Relaxed structures from a DFT study of these cases:
- cleavage on the (100) plane of Ag (Fm-3m)
- the (100) surface of Ag (Fm-3m); cut between atomic planes 2.05 Å apart

They can include metastable forms, forms that only their symmetry keeps from distorting, and reference structures, such as a clean host or a free molecule. Many lattices were held, and may come from another functional. Learned potentials proposed many of the starting structures, and made any amorphous part.

A slab (8 Ag atoms), relaxed in r2SCAN with the first 2 atoms held:
8
Lattice="2.9034 0 0 0 2.9034 0 0 0 26.9" pbc="T T F"
Ag 0 0 12.409
Ag 1.452 1.452 14.462
Ag 1.447 1.457 6.305
Ag 2.898 0.006 8.312
Ag 1.449 1.455 10.362
Ag 0.001 0 16.51
Ag 1.451 1.453 18.56
Ag 2.902 0.002 20.564

The crystal (Ag), relaxed in PBEsol with the lattice free:
{"group": "Fm-3m", "cell": {"a": 4.055}, "sites": [["Ag", "4a", 0, 0, 0]]}

The crystal (Ag), relaxed in RPBE with the lattice free:
{"group": "Fm-3m", "cell": {"a": 4.211}, "sites": [["Ag", "4a", 0, 0, 0]]}
